Relaxed point defects in PdTe2K2 (Immm)

Each is one defect in a periodic cell, named by the atoms that it adds and removes. Nearby atoms may have rearranged, and its site needn't be the most stable one. Unless it was free, the lattice is the bulk crystal's, which may come from another functional.

One Te vacancy (K38Pd19Te37, charge +2), relaxed in r2SCAN+rVV10:
94
Lattice="5.0797 -3.9313 -13.9834 -10.1595 0 -11.9858 0 15.7253 3.9953" pbc="T T T"
Te -5.085 2.097 -23.977
Pd -5.086 3.873 -21.984
K -2.991 0.109 -21.899
Pd -5.088 11.727 -21.946
Te -5.084 -2.191 -20.138
K -2.016 3.936 -19.971
Te -5.081 5.633 -20.008
Te -5.084 10.025 -19.979
Te -5.078 2.183 -19.944
Te -0.013 -1.745 -17.96
K -7.105 0.002 -17.979
Te -0.009 1.738 -17.965
Pd -5.07 3.946 -17.967
K -3.02 7.829 -18
Pd -5.073 11.744 -18.019
K -3.046 -0.002 -17.948
Pd -0.001 0.003 -15.952
Te -5.074 2.218 -15.952
K -8.123 3.931 -15.99
K -2.025 3.938 -15.972
Te -5.075 5.723 -15.981
Pd 0.001 7.861 -15.986
Te -5.078 10.09 -16.033
K -1.998 11.8 -15.937
K -7.077 0.005 -14.011
K -3.028 -0.016 -13.971
K 2.977 0.103 -14.043
Te -0.033 1.762 -13.953
Pd -5.081 3.99 -13.965
Te 0.005 6.104 -13.986
K -7.141 7.838 -13.983
K -3.001 7.848 -13.968
Te 0.006 9.614 -13.983
Pd -5.072 11.806 -14.044
Te 0.03 -1.744 -13.939
Pd -0.004 0.014 -11.95
Te -5.109 2.221 -11.985
K -2.051 3.941 -11.966
K 2.036 3.91 -11.97
K -8.067 4.047 -12.045
Te -5.054 5.737 -11.966
Pd 0.008 7.857 -11.986
Te -5.068 10.071 -12.049
K -8.131 11.765 -11.958
K 1.992 11.806 -12.001
Te -5.082 13.527 -12.027
K -2.017 11.797 -11.94
Te 0.025 -1.751 -9.957
K -7.112 -0.054 -9.993
K -3.038 -0.013 -10.008
Pd -5.088 3.966 -9.98
Te -0.003 6.104 -9.986
K 3.022 7.832 -10.001
K -7.131 7.86 -9.964
K -3.017 7.873 -9.971
Te 0.007 9.61 -9.982
Pd -5.07 11.783 -10.019
K 2.971 0.122 -9.942
Te -0.04 1.758 -9.94
Te -5.12 2.19 -8.008
K -2.069 3.921 -7.979
K 2.018 3.931 -7.984
Te -5.063 5.702 -7.972
Pd 0 7.856 -7.99
Te -5.067 10.037 -8.017
K 2.032 11.74 -7.976
K -8.111 11.759 -7.974
Te -5.083 13.536 -8.024
Pd 0.001 -0.009 -7.948
K -2.033 11.806 -7.948
K -3.069 0.002 -6.025
Te -0.013 1.742 -5.953
Pd -5.101 3.928 -5.986
Te -0.023 6.097 -5.996
K 3.02 7.822 -6.03
K -3.041 7.871 -5.985
Te 0.001 9.601 -5.974
Pd -5.072 11.792 -6.016
K -2.05 3.931 -4.013
Pd -0.02 7.837 -3.997
Te -5.069 10.046 -4.007
K -2.036 11.794 -3.975
Te -5.076 13.54 -4.009
Pd -0.019 0.024 -3.932
K 2 11.785 -3.939
Te -0.018 6.08 -2.01
K -3.057 7.848 -2
Te -0.015 9.574 -1.977
Te -0.003 13.999 -1.923
Te -0.005 1.745 -1.831
Pd -0.015 7.81 0.004
K -2.074 11.76 -0.022
Te -0.009 9.58 1.991
Te -0.006 14.017 2.03

One K vacancy (K37Pd19Te38, charge -1), relaxed in r2SCAN+rVV10:
94
Lattice="5.0797 -3.9313 -13.9834 -10.1595 0 -11.9858 0 15.7253 3.9953" pbc="T T T"
Te -5.11 -2.229 -23.972
Te -5.108 2.221 -23.98
K -3.002 0 -22.28
Pd -5.088 3.955 -21.977
Te -5.071 -2.175 -19.996
Te -5.064 2.17 -20.003
K -2.043 3.92 -19.983
Te -5.07 5.697 -19.959
Te -5.088 10.004 -19.955
K -3.038 0.002 -18.054
Te -0.012 -1.764 -17.963
K -7.111 0.011 -17.98
Te 0.001 1.75 -17.968
Pd -5.065 3.918 -17.985
K -3.041 7.873 -17.965
Pd -5.104 11.761 -17.968
Pd 0.009 -0.004 -15.97
Te -5.053 2.159 -15.994
K -2.035 3.916 -15.966
Te -5.053 5.682 -15.997
Pd 0.001 7.87 -15.986
K -2.049 11.801 -16.002
Te -5.082 10.02 -15.935
K -8.077 3.924 -15.658
Te 0.031 -1.747 -13.963
K -3.013 0.032 -13.987
K 3.147 -0.005 -13.971
K -7.138 0.07 -13.955
Te 0.052 1.753 -13.981
Pd -5.031 3.925 -13.991
Te 0.008 6.113 -13.988
K -3.046 7.832 -13.963
Te -0.012 9.613 -13.978
Pd -5.079 11.81 -13.98
K -7.144 7.778 -13.929
Pd 0.025 0.013 -11.971
Te -5.056 2.21 -11.98
K -2.017 3.922 -11.983
K 2.043 3.95 -11.976
Te -5.051 5.649 -11.984
Pd -0.002 7.852 -11.98
Te -5.086 10.048 -11.982
K -8.115 11.802 -11.987
K -2.048 11.803 -11.976
K 2.028 11.771 -11.959
Te -5.076 13.568 -11.98
Te 0.004 -1.736 -9.969
K -3.03 0.038 -9.988
K 3.06 0.01 -10.008
K -7.135 0.065 -10.035
Te 0.021 1.77 -9.972
Pd -5.033 3.929 -9.976
Te 0.005 6.096 -9.972
K -7.135 7.792 -10.02
K -3.048 7.83 -9.987
K 3.036 7.845 -9.97
Te -0.017 9.599 -9.979
Pd 5.046 11.745 -9.98
Pd -5.077 11.803 -9.987
Pd 0.016 0.017 -7.97
Te -5.058 2.166 -7.968
K -2.038 3.924 -7.973
Te -5.055 5.687 -7.967
Pd -0.003 7.849 -7.975
Te -5.073 10.04 -7.995
K -8.116 11.795 -7.984
K -2.04 11.813 -7.983
K 2.035 11.776 -7.982
Te -5.076 13.562 -7.992
K 2.06 3.929 -7.909
K -3.025 0.008 -5.972
Te 0.022 1.76 -5.954
Pd -5.072 3.927 -5.982
Te 0.002 6.096 -5.962
K -3.03 7.856 -5.976
Te -0.005 9.63 -6.007
Pd -5.076 11.798 -5.996
K 3.026 7.85 -5.949
Pd -0.012 -0.032 -3.985
K -2.044 3.914 -3.965
Pd -0.031 7.881 -3.991
Te -5.079 10.045 -3.996
K -2.033 11.802 -3.998
K 2.056 11.789 -4.003
Te -5.075 13.559 -4.006
Te -0.037 1.703 -1.982
Te -0.04 6.146 -1.985
K -3.044 7.875 -1.995
Te -0.001 9.642 -2.009
Te 0.012 13.958 -2.011
Pd -0.024 7.9 0
K -2.036 11.8 -0.008
Te 0.003 9.645 2.003
Te -0.011 13.936 1.997
